Relaxed structures from a DFT study of these cases:
- a Ge dangling bond (backed by three O) with added H near the interface of nitrided GeO2 on Ge(001)
- a Ge dangling bond (backed by three O) near the interface of nitrided GeO2 on Ge(001)

They can include metastable forms and reference structures, such as a clean host or a free molecule. Learned potentials proposed many of the starting structures, and made any amorphous part.

A periodic cell (Ge125H5N8O56, charge -1), relaxed in r2SCAN:
194
Lattice="11.3532 0 0 0 11.3532 0 0.4159 -0.037 28.0251" pbc="T T T"
O 3.32 3.772 0.039
O 0.078 6.436 0.007
O 5.579 -0.001 0.158
O 5.701 5.515 0.26
Ge 4.522 10.014 0.698
Ge 6.994 6.62 0.829
Ge 1.237 0.913 0.94
Ge 1.486 7.103 0.9
Ge 9.615 3.572 1.013
Ge 10.686 10.552 0.989
Ge 4.541 4.467 1.128
Ge 7.776 1.92 1.188
Ge 5.886 8.48 2.082
Ge 0.197 2.734 2.232
Ge 8.688 5.538 2.222
Ge 8.837 0.064 2.334
Ge 0.236 8.676 2.279
Ge 3.011 11.226 2.266
Ge 5.886 2.852 2.389
Ge 2.921 5.734 2.378
Ge 10.121 7.096 3.554
Ge 7.334 9.884 3.558
Ge 4.429 1.353 3.655
Ge 1.571 4.188 3.678
Ge 4.44 7.177 3.669
Ge 10.181 1.433 3.831
Ge 7.288 4.275 3.812
Ge 1.671 9.894 3.818
Ge 0.157 5.659 5.043
Ge 8.708 8.479 5.039
Ge 5.897 11.29 5.031
Ge 3.01 2.782 5.092
Ge 5.842 5.73 5.12
Ge 8.72 2.846 5.189
Ge 3.078 8.499 5.197
Ge 0.235 11.34 5.185
Ge 7.283 1.368 6.506
Ge 4.426 4.243 6.494
Ge 1.609 7.03 6.508
Ge 7.283 7.126 6.528
Ge 10.125 9.893 6.51
Ge 1.621 1.411 6.586
Ge 10.129 4.287 6.556
Ge 4.497 9.94 6.553
Ge 5.852 2.81 7.896
Ge 8.698 5.702 7.938
Ge 0.197 8.469 7.912
Ge 8.707 11.322 7.936
Ge 0.187 2.848 7.97
Ge 3.018 5.633 7.955
Ge 5.878 8.514 7.982
Ge 3.053 11.338 7.957
Ge 7.261 4.26 9.303
Ge 1.629 9.877 9.34
Ge 4.447 1.41 9.354
Ge 10.105 1.414 9.38
Ge 1.608 4.234 9.399
Ge 4.436 7.073 9.387
Ge 10.131 7.095 9.36
Ge 7.303 9.929 9.381
Ge 0.2 11.291 10.737
Ge 5.863 -0.002 10.759
Ge 3.03 2.796 10.788
Ge 8.652 2.885 10.755
Ge 5.867 5.636 10.782
Ge 0.193 5.686 10.777
Ge 3.02 8.488 10.832
Ge 8.713 8.499 10.778
Ge 1.625 1.324 12.167
Ge 7.203 1.479 12.16
Ge 4.443 4.21 12.203
Ge 10.074 4.322 12.173
Ge 7.302 7.072 12.191
Ge 4.491 9.929 12.215
Ge 10.142 9.892 12.187
Ge 1.588 7.054 12.262
Ge 8.681 0.06 13.435
Ge 11.476 2.782 13.421
Ge 3.043 5.591 13.628
Ge 5.913 8.482 13.622
Ge 5.776 2.797 13.711
Ge 8.706 5.75 13.703
Ge 11.48 8.446 13.691
Ge 3.085 11.328 13.66
Ge 10.042 1.457 14.867
Ge 1.499 4.102 14.868
Ge 7.349 10.042 14.904
Ge 7.284 4.23 15.009
Ge 4.48 7.048 15.021
Ge 1.635 9.88 14.993
Ge 4.369 1.387 15.265
Ge 9.989 7.211 15.314
Ge 11.551 0.083 16.151
Ge 0.321 5.685 16.276
Ge 2.748 8.124 16.342
Ge 8.709 2.84 16.367
Ge 6.033 5.771 16.428
Ge 2.499 2.574 16.531
O 1.735 6.7 16.51
Ge 9.039 9.28 16.506
Ge 5.954 11.267 16.496
O 7.29 6.955 16.926
N 1.211 1.329 17.179
H 9.642 3.677 17.236
N 10.43 10.335 17.182
O 4.91 10.121 17.381
Ge 7.21 1.57 17.806
O 11.529 4.745 17.801
N 2.931 3.636 18.035
O 5.396 5.222 17.988
O 5.671 2.448 18.07
O 3.133 8.211 18.055
N 8.043 9.39 18.092
Ge 7.323 7.766 18.505
Ge 4.67 3.764 18.626
O 11.161 7.842 18.721
Ge 4.526 9.003 18.685
O 1.37 10.229 18.734
Ge 1.54 0.62 18.816
Ge 11.093 9.588 18.766
Ge 1.53 4.482 18.911
O 5.702 7.802 19.101
O 3.195 0.934 19.257
N 8.17 1.121 19.352
Ge 8.414 10.602 19.492
O 1.846 6.025 19.646
O 8.338 6.887 19.573
O 8.517 4.036 19.864
O 10.017 10.154 20.044
O 0.377 0.914 20.08
Ge 0.451 6.984 20.16
O 4.18 9.699 20.228
O 1.005 3.537 20.28
O 4.775 3.773 20.376
Ge 3.91 -0.002 20.563
Ge 8.866 5.608 20.61
O 7.174 10.042 20.572
Ge 8.417 2.449 20.664
O 5.392 0.867 20.819
O 10.585 5.84 20.759
Ge 11.603 2.259 21.161
O 0.938 8.212 21.245
Ge 5.356 2.508 21.449
O 9.912 2.36 21.604
O 7.065 2.691 21.802
O 2.87 0.029 21.944
O 8.025 5.718 22.147
Ge 7.216 9.998 22.321
O 8.169 8.55 22.619
O 1.195 2.138 22.664
O 4.164 2.495 22.755
O 8.203 0.017 22.861
O 5.662 7.355 22.861
H 5.823 10.046 22.896
Ge 2.781 1.408 22.999
H 1.414 3.822 23.115
Ge 7.371 7.065 23.067
Ge 1.083 7.861 23.085
O 2.963 8.17 23.226
O 1.6 4.763 23.277
O 0.51 9.614 23.543
Ge 4.29 7.394 23.975
O 4.125 5.681 24.392
Ge 8.481 0.21 24.583
O 2.951 0.795 24.604
Ge 2.554 4.999 24.702
O 7.625 6.875 24.766
O 9.218 1.776 24.894
Ge 11.065 9.786 25.045
O 9.346 10.155 25.143
O 6.867 0.078 25.315
O 2.751 3.426 25.451
O 4.791 8.212 25.491
H 7.006 4.171 25.594
O 10.272 5.872 25.635
O 1.803 6.218 25.701
O 11.677 11.301 25.76
Ge 2.038 0.102 25.923
N 7.976 4.287 25.859
Ge 8.548 5.985 25.923
O 11.28 8.461 26.199
O 2.534 9.806 26.207
O 5.145 2.038 26.304
Ge 8.887 2.801 26.299
Ge 11.616 6.75 26.302
Ge 6.413 0.922 26.78
Ge 3.54 2.591 26.765
Ge 3.869 8.851 26.827
O 10.276 3.357 27.249
N 2.435 1.226 27.295
N 7.899 1.729 27.398
O 8.303 6.957 27.378
H 10.533 10.049 27.693
O 3.166 7.545 27.79

A periodic cell (Ge125H5N8O56, net moment 1 μB), relaxed in r2SCAN:
194
Lattice="11.3532 0 0 0 11.3532 0 0.4159 -0.037 28.0251" pbc="T T T"
O 0.191 6.161 0.023
O 5.645 5.407 0.237
O 5.691 11.174 0.215
O 3.412 3.362 0.273
Ge 6.933 6.524 0.814
Ge 4.5 9.961 0.764
Ge 1.177 0.868 0.931
Ge 1.506 7.071 0.878
Ge 9.586 3.567 1.045
Ge 10.641 10.537 0.984
Ge 7.769 1.906 1.232
Ge 4.562 4.353 1.206
Ge 5.861 8.401 2.094
Ge 0.177 2.711 2.226
Ge 8.646 5.512 2.244
Ge 0.203 8.64 2.233
Ge 2.983 11.24 2.263
Ge 8.815 0.041 2.357
Ge 2.939 5.705 2.361
Ge 5.92 2.823 2.492
Ge 10.091 7.079 3.545
Ge 7.301 9.857 3.552
Ge 4.406 1.337 3.682
Ge 1.546 4.182 3.656
Ge 4.428 7.135 3.692
Ge 10.17 1.419 3.839
Ge 1.646 9.869 3.786
Ge 7.298 4.267 3.879
Ge 0.138 5.65 5.032
Ge 8.69 8.474 5.035
Ge 5.872 11.265 5.037
Ge 2.986 2.788 5.089
Ge 8.73 2.828 5.221
Ge 5.829 5.715 5.155
Ge 3.052 8.484 5.184
Ge 0.224 11.321 5.175
Ge 7.261 1.357 6.506
Ge 4.401 4.236 6.505
Ge 1.583 7.027 6.5
Ge 7.271 7.13 6.536
Ge 10.104 9.893 6.505
Ge 1.603 1.407 6.577
Ge 10.127 4.287 6.568
Ge 4.469 9.926 6.551
Ge 5.835 2.807 7.895
Ge 8.688 5.706 7.938
Ge 0.177 8.473 7.904
Ge 8.691 11.325 7.934
Ge 3.037 -0.011 7.95
Ge 0.181 2.849 7.972
Ge 2.996 5.64 7.953
Ge 5.861 8.519 7.983
Ge 7.242 4.269 9.294
Ge 1.606 9.889 9.33
Ge 4.429 1.417 9.35
Ge 10.085 1.426 9.373
Ge 1.593 4.245 9.399
Ge 4.415 7.083 9.381
Ge 10.113 7.109 9.356
Ge 7.282 9.942 9.378
Ge 8.636 2.902 10.747
Ge 0.182 11.309 10.727
Ge 5.848 0.018 10.756
Ge 3.02 2.814 10.781
Ge 0.177 5.706 10.768
Ge 5.852 5.653 10.769
Ge 3.002 8.508 10.819
Ge 8.695 8.517 10.769
Ge 1.608 1.347 12.151
Ge 7.185 1.507 12.155
Ge 4.43 4.237 12.192
Ge 10.054 4.351 12.158
Ge 7.282 7.096 12.178
Ge 10.117 9.921 12.176
Ge 4.471 9.951 12.202
Ge 1.567 7.084 12.25
Ge 8.659 0.088 13.431
Ge 11.461 2.814 13.395
Ge 3.07 0.005 13.643
Ge 3.028 5.625 13.608
Ge 5.893 8.509 13.607
Ge 5.766 2.839 13.702
Ge 8.693 5.788 13.688
Ge 11.463 8.488 13.676
Ge 10.027 1.501 14.845
Ge 1.489 4.133 14.837
Ge 7.315 10.073 14.897
Ge 7.272 4.28 15.001
Ge 4.454 7.086 15.005
Ge 1.613 9.927 14.981
Ge 4.357 1.423 15.238
Ge 9.972 7.262 15.296
Ge 11.54 0.147 16.137
Ge 0.313 5.733 16.225
Ge 8.711 2.895 16.346
Ge 2.726 8.175 16.324
Ge 6.017 5.831 16.41
Ge 2.496 2.61 16.497
O 1.722 6.746 16.502
Ge 9.011 9.336 16.499
Ge 5.936 11.324 16.487
O 7.235 7.056 16.91
N 1.192 1.394 17.175
H 9.653 3.726 17.209
N 10.4 10.409 17.161
O 4.865 10.256 17.433
Ge 7.212 1.626 17.776
O 11.517 4.811 17.764
O 5.67 2.501 18.039
N 2.945 3.695 17.978
O 5.403 5.293 17.982
O 3.085 8.307 18.042
N 8.014 9.47 18.091
Ge 7.257 7.858 18.489
Ge 4.677 3.822 18.591
O 11.141 7.936 18.675
Ge 4.46 9.109 18.698
Ge 11.066 9.685 18.736
Ge 1.492 0.728 18.836
Ge 1.544 4.536 18.835
O 1.335 10.331 18.767
O 5.648 7.918 19.114
O 3.14 1.047 19.307
N 8.159 1.179 19.336
Ge 8.397 10.668 19.493
O 1.856 6.096 19.552
O 8.256 6.981 19.578
O 8.474 4.098 19.78
Ge 0.434 7.002 20.034
O 10.004 10.211 20.038
O 0.337 1.036 20.107
O 1.022 3.638 20.227
O 4.783 3.839 20.34
O 4.076 9.783 20.25
Ge 8.826 5.662 20.527
Ge 3.854 0.092 20.597
Ge 8.415 2.527 20.621
O 7.19 10.113 20.616
O 10.544 5.923 20.654
O 5.363 0.924 20.825
O 1.031 8.238 21.117
Ge 11.601 2.416 21.166
Ge 5.359 2.579 21.418
O 9.899 2.521 21.579
O 7.071 2.741 21.773
O 2.849 0.165 22.012
O 8.023 5.718 22.094
Ge 7.264 10.015 22.356
O 8.172 8.53 22.635
O 1.179 2.33 22.66
O 4.193 2.625 22.743
O 1.107 6.121 22.772
O 5.642 7.369 22.799
Ge 1.4 7.834 22.78
H 5.878 10.091 22.947
Ge 2.755 1.625 22.982
Ge 7.361 7.045 23.02
O 8.319 11.306 22.957
O 3.022 8.273 23.285
O 11.569 8.814 23.624
H 1.175 5.75 23.667
Ge 4.373 7.418 23.999
O 4.07 5.746 24.416
O 2.869 1.048 24.615
Ge 8.582 0.051 24.686
O 7.493 6.755 24.721
O 9.331 1.598 25.041
H 7.16 4.035 25.14
Ge 11.078 9.494 25.131
O 9.384 9.925 25.203
O 1.534 6.001 25.39
O 11.727 11.108 25.39
O 6.976 11.262 25.416
O 4.839 8.227 25.508
O 2.978 3.544 25.643
O 10.196 5.978 25.577
N 7.998 4.179 25.687
Ge 2.019 0.098 25.804
Ge 3.129 5.303 25.849
Ge 8.472 5.901 25.867
O 2.663 9.843 25.959
O 5.083 1.711 26.303
Ge 8.869 2.738 26.315
Ge 11.587 6.609 26.392
O 11.447 8.363 26.425
Ge 6.456 0.778 26.843
Ge 3.564 2.405 26.836
Ge 3.86 8.891 26.813
N 2.285 1.159 27.248
O 10.192 3.431 27.267
O 8.236 6.824 27.348
N 7.847 1.74 27.449
O 2.942 7.523 27.511
H 10.476 10.177 27.646

A periodic cell (Ge125H5N8O56, charge -1), relaxed in r2SCAN:
194
Lattice="11.3532 0 0 0 11.3532 0 0.4159 -0.037 28.0251" pbc="T T T"
O 0.026 6.288 0.009
O 5.743 11.035 0.059
O 5.594 5.5 0.175
Ge 4.512 9.895 0.668
Ge 6.913 6.552 0.778
Ge 1.234 0.873 0.862
Ge 4.397 4.372 0.879
Ge 1.431 6.994 0.908
Ge 9.597 3.535 0.999
Ge 10.656 10.562 0.962
Ge 7.773 1.858 1.17
Ge 5.843 8.391 2.082
Ge 0.182 2.678 2.199
Ge 5.801 2.816 2.24
Ge 8.635 5.495 2.173
Ge 0.189 8.642 2.21
Ge 3.005 11.191 2.201
Ge 2.876 5.603 2.32
Ge 8.817 0.025 2.354
Ge 10.075 7.065 3.51
Ge 7.295 9.835 3.538
Ge 4.408 1.325 3.601
Ge 4.389 7.074 3.625
Ge 1.529 4.124 3.675
Ge 7.209 4.221 3.728
Ge 10.169 1.401 3.823
Ge 1.645 9.857 3.753
Ge 0.123 5.636 5.013
Ge 8.682 8.448 5.021
Ge 5.872 11.268 5
Ge 2.994 2.739 5.073
Ge 8.675 2.825 5.139
Ge 5.811 5.678 5.092
Ge 3.043 8.448 5.14
Ge 0.229 11.305 5.16
Ge 7.261 1.347 6.484
Ge 4.402 4.211 6.484
Ge 10.084 4.269 6.524
Ge 1.577 7.011 6.488
Ge 7.251 7.094 6.501
Ge 4.462 9.906 6.509
Ge 10.106 9.871 6.489
Ge 1.605 1.38 6.575
Ge 0.164 2.838 7.944
Ge 5.841 2.795 7.89
Ge 3 5.623 7.94
Ge 8.674 5.692 7.925
Ge 0.18 8.461 7.904
Ge 3.041 11.314 7.945
Ge 8.697 11.314 7.92
Ge 5.858 8.504 7.957
Ge 4.436 1.399 9.347
Ge 7.245 4.256 9.305
Ge 10.106 7.094 9.348
Ge 1.611 9.876 9.341
Ge 10.092 1.412 9.375
Ge 1.585 4.232 9.387
Ge 4.42 7.072 9.379
Ge 7.286 9.927 9.369
Ge 0.197 11.306 10.747
Ge 5.861 0.009 10.763
Ge 3.024 2.803 10.78
Ge 8.651 2.894 10.761
Ge 5.861 5.649 10.787
Ge 0.175 5.699 10.768
Ge 3.014 8.5 10.833
Ge 8.705 8.51 10.779
Ge 1.628 1.346 12.183
Ge 7.199 1.5 12.174
Ge 4.432 4.226 12.211
Ge 10.071 4.345 12.183
Ge 7.295 7.095 12.206
Ge 4.488 9.947 12.225
Ge 10.134 9.911 12.2
Ge 1.568 7.077 12.256
Ge 11.493 2.827 13.437
Ge 8.679 0.085 13.456
Ge 3.018 5.621 13.62
Ge 5.907 8.51 13.644
Ge 3.102 0.008 13.685
Ge 5.784 2.838 13.736
Ge 8.712 5.783 13.723
Ge 11.496 8.486 13.716
Ge 10.058 1.499 14.867
Ge 1.511 4.145 14.909
Ge 7.338 10.08 14.934
Ge 4.44 7.074 15.013
Ge 1.654 9.925 15.037
Ge 7.288 4.283 15.05
Ge 4.388 1.427 15.304
Ge 10.013 7.245 15.338
Ge 11.584 0.167 16.175
Ge 0.359 5.738 16.334
Ge 8.746 2.891 16.374
Ge 5.985 5.832 16.438
Ge 2.783 8.183 16.414
Ge 9.054 9.328 16.51
Ge 2.535 2.636 16.581
O 1.766 6.759 16.589
Ge 5.983 11.329 16.561
O 7.082 7.192 16.852
N 1.227 1.413 17.228
H 9.704 3.736 17.208
N 10.434 10.414 17.17
O 4.97 10.18 17.468
Ge 7.277 1.637 17.851
O 11.573 4.812 17.875
O 5.761 2.578 18.029
O 5.396 5.327 18.034
N 2.984 3.69 18.098
O 3.187 8.29 18.125
N 8.093 9.441 18.113
Ge 7.265 7.859 18.485
Ge 4.738 3.83 18.684
O 11.178 7.932 18.654
Ge 11.12 9.685 18.735
O 1.393 10.315 18.708
Ge 4.524 9.143 18.82
Ge 1.621 0.699 18.86
Ge 1.583 4.526 18.977
O 3.306 0.966 19.193
O 8.314 6.741 19.273
O 5.725 7.959 19.267
N 8.274 1.169 19.373
Ge 8.467 10.657 19.499
O 1.87 6.115 19.665
O 8.708 4.036 19.846
O 10.078 10.22 20.05
Ge 0.449 7.058 20.067
O 0.573 1.001 20.214
O 4.12 9.871 20.341
O 1.057 3.677 20.401
O 4.905 3.818 20.428
Ge 8.859 5.664 20.505
O 7.224 10.05 20.555
Ge 3.963 0.219 20.659
Ge 8.626 2.474 20.698
O 5.532 0.975 20.765
O 10.532 6.077 20.779
O 0.992 8.415 21.041
Ge 0.484 2.328 21.346
Ge 5.557 2.572 21.513
O 10.093 2.378 21.668
O 7.276 2.748 21.817
O 2.969 0.54 22.003
O 7.914 5.792 21.98
Ge 7.189 10.043 22.296
Ge 1.359 8.141 22.729
O 8.075 8.565 22.679
O 8.25 0.02 22.796
O 1.084 6.42 22.825
O 5.555 7.351 22.808
H 5.791 10.14 22.85
O 1.366 2.352 22.862
O 4.56 2.576 22.936
Ge 7.273 7.058 23.005
O 2.999 8.513 23.217
Ge 3.014 1.746 23.414
O 11.524 9.092 23.573
Ge 4.186 7.397 23.898
O 3.59 5.753 23.956
H 1.267 4.116 24.129
Ge 1.851 5.484 24.113
Ge 8.501 0.224 24.515
O 3.126 0.305 24.511
O 7.459 6.668 24.677
O 9.26 1.766 24.858
O 2.977 2.864 24.953
Ge 10.972 9.665 25.113
O 9.301 10.142 25.103
O 6.879 0.072 25.21
O 1.56 6.537 25.508
O 4.67 8.047 25.468
O 0.396 11.183 25.507
H 6.961 4.022 25.609
O 10.158 5.879 25.599
N 7.905 4.183 25.936
Ge 8.425 5.899 25.888
Ge 2.105 11.278 25.855
Ge 8.894 2.723 26.303
O 2.385 9.611 26.344
Ge 11.441 6.762 26.386
O 11.031 8.46 26.382
O 5.237 1.919 26.529
Ge 3.549 2.428 26.534
Ge 6.497 0.754 26.775
Ge 3.786 8.679 26.852
N 2.405 1.127 27.198
O 10.271 3.334 27.233
O 8.184 6.921 27.305
N 8.004 1.544 27.376
H 10.442 10.212 27.65
O 3.648 3.784 27.662
O 3.133 7.33 27.779

A periodic cell (Ge125H5N8O56, charge -1), relaxed in r2SCAN:
194
Lattice="11.3532 0 0 0 11.3532 0 0.4159 -0.037 28.0251" pbc="T T T"
O 5.717 11.136 0.186
O 5.76 5.296 0.266
O 3.935 2.814 0.566
Ge 4.527 9.899 0.675
Ge 6.994 6.479 0.821
Ge 1.472 7.067 0.834
Ge 1.222 0.819 0.956
Ge 9.612 3.501 1.024
Ge 10.681 10.469 0.999
Ge 7.752 1.887 1.218
Ge 4.679 4.271 1.269
Ge 5.88 8.36 2.058
Ge 0.197 2.658 2.226
Ge 8.717 5.471 2.239
Ge 2.958 5.659 2.238
Ge 3.045 11.177 2.244
Ge 8.827 0.008 2.316
Ge 0.232 8.588 2.286
Ge 6.02 2.825 2.627
Ge 7.322 9.818 3.525
Ge 1.587 4.158 3.609
Ge 10.123 7.042 3.569
Ge 4.45 7.064 3.634
Ge 4.451 1.29 3.675
Ge 10.189 1.363 3.825
Ge 1.71 9.825 3.787
Ge 7.425 4.255 3.942
Ge 0.188 5.612 5.023
Ge 8.707 8.444 5.027
Ge 5.907 11.222 5.031
Ge 3.019 2.756 5.057
Ge 5.871 5.686 5.136
Ge 3.106 8.421 5.165
Ge 0.266 11.277 5.156
Ge 8.812 2.781 5.257
Ge 7.296 1.321 6.498
Ge 4.435 4.204 6.479
Ge 1.624 6.992 6.492
Ge 7.291 7.109 6.531
Ge 4.508 9.878 6.538
Ge 10.136 9.861 6.488
Ge 1.632 1.384 6.553
Ge 10.197 4.255 6.582
Ge 5.865 2.778 7.876
Ge 3.036 5.608 7.94
Ge 8.722 5.679 7.918
Ge 0.209 8.443 7.886
Ge 3.067 11.311 7.921
Ge 8.726 11.295 7.925
Ge 0.234 2.816 7.982
Ge 5.893 8.493 7.987
Ge 4.456 1.39 9.328
Ge 7.27 4.245 9.274
Ge 10.141 7.084 9.339
Ge 1.631 9.869 9.309
Ge 10.116 1.402 9.363
Ge 1.638 4.22 9.397
Ge 4.443 7.059 9.372
Ge 7.314 9.922 9.371
Ge 5.875 0.001 10.741
Ge 8.663 2.883 10.73
Ge 0.207 11.286 10.714
Ge 3.058 2.789 10.774
Ge 5.884 5.633 10.755
Ge 0.207 5.683 10.751
Ge 3.026 8.491 10.802
Ge 8.724 8.495 10.756
Ge 1.63 1.33 12.135
Ge 7.207 1.496 12.139
Ge 10.075 4.339 12.14
Ge 4.461 4.223 12.18
Ge 1.589 7.07 12.23
Ge 7.306 7.081 12.166
Ge 4.49 9.941 12.186
Ge 10.135 9.903 12.164
Ge 8.672 0.072 13.419
Ge 11.479 2.8 13.373
Ge 3.089 -0.004 13.629
Ge 3.053 5.618 13.588
Ge 5.91 8.498 13.588
Ge 5.799 2.837 13.69
Ge 8.721 5.782 13.677
Ge 11.478 8.467 13.655
Ge 10.04 1.492 14.823
Ge 1.501 4.134 14.807
Ge 7.319 10.064 14.89
Ge 7.299 4.283 14.996
Ge 4.472 7.083 14.992
Ge 1.623 9.909 14.951
Ge 4.373 1.434 15.21
Ge 9.987 7.264 15.291
Ge 11.554 0.131 16.102
Ge 0.327 5.727 16.206
Ge 8.728 2.884 16.334
Ge 2.731 8.17 16.305
Ge 6.04 5.843 16.4
Ge 5.93 -0.02 16.466
Ge 2.512 2.622 16.463
O 1.745 6.728 16.495
Ge 9.014 9.345 16.5
O 7.25 7.065 16.924
N 1.248 1.364 17.107
H 9.674 3.702 17.204
N 10.403 10.426 17.152
O 4.821 10.339 17.447
Ge 7.196 1.637 17.745
O 11.527 4.787 17.734
O 5.656 2.529 17.971
N 2.938 3.706 17.954
O 5.385 5.318 17.956
O 3.05 8.364 18.02
N 8 9.496 18.079
Ge 7.231 7.893 18.494
Ge 4.669 3.841 18.56
O 11.112 7.966 18.645
Ge 4.418 9.171 18.694
Ge 11.041 9.715 18.745
Ge 1.444 0.767 18.804
Ge 1.544 4.552 18.829
O 1.306 10.369 18.817
O 5.602 7.965 19.067
N 8.107 1.203 19.319
O 3.019 1.131 19.441
O 1.834 6.129 19.527
Ge 8.358 10.696 19.494
O 8.187 7.037 19.634
O 8.381 4.145 19.739
O 11.475 1.188 19.86
Ge 0.403 7.028 20.006
O 9.964 10.232 20.038
O 4.003 9.824 20.244
O 1.077 3.681 20.262
O 4.775 3.872 20.301
Ge 8.79 5.684 20.522
O 10.524 5.886 20.52
Ge 8.339 2.574 20.585
O 7.13 10.135 20.585
Ge 3.789 0.121 20.664
O 5.312 0.955 20.787
Ge 11.51 2.451 21.064
O 0.979 8.292 21.061
Ge 5.306 2.605 21.396
O 9.827 2.602 21.521
O 7.016 2.768 21.752
O 2.881 0.171 22.139
O 8.075 5.723 22.121
Ge 7.196 10.006 22.332
O 1.024 2.191 22.551
O 8.13 8.538 22.571
O 4.118 2.672 22.69
Ge 1.335 8.007 22.762
O 8.225 -0.022 22.914
O 5.656 7.283 22.859
H 5.805 10.047 22.912
Ge 2.654 1.71 22.988
O 0.51 6.489 22.964
Ge 7.374 7.042 23.05
O 3.035 8.054 23.139
O 0.527 9.362 23.534
H 0.812 6.072 23.795
Ge 4.289 7.137 23.975
O 4.062 5.454 24.202
Ge 8.56 0.072 24.634
O 2.665 1.322 24.672
Ge 2.594 4.468 24.713
O 7.674 6.867 24.744
O 9.285 1.622 25.014
Ge 11.15 9.601 25.088
O 9.447 9.979 25.074
O 1.674 6.056 25.301
O 6.999 11.212 25.426
H 6.995 4.106 25.51
O 4.737 7.956 25.493
O 10.271 5.809 25.634
N 7.985 4.208 25.7
O 2.953 10.013 25.726
O 0.412 11.118 25.726
Ge 2.092 0.172 25.851
Ge 8.551 5.904 25.883
O 5.018 1.594 26.18
O 11.432 8.303 26.212
Ge 8.836 2.744 26.31
Ge 11.706 6.556 26.286
O 3.269 3.982 26.389
Ge 3.857 8.858 26.701
Ge 6.421 0.765 26.81
Ge 3.684 2.437 27.001
N 2.37 1.179 27.324
O 10.216 3.327 27.255
N 7.769 1.783 27.44
O 8.282 6.829 27.367
O 2.713 7.777 27.5
H 10.536 9.974 27.694
O 0.581 6.154 27.999
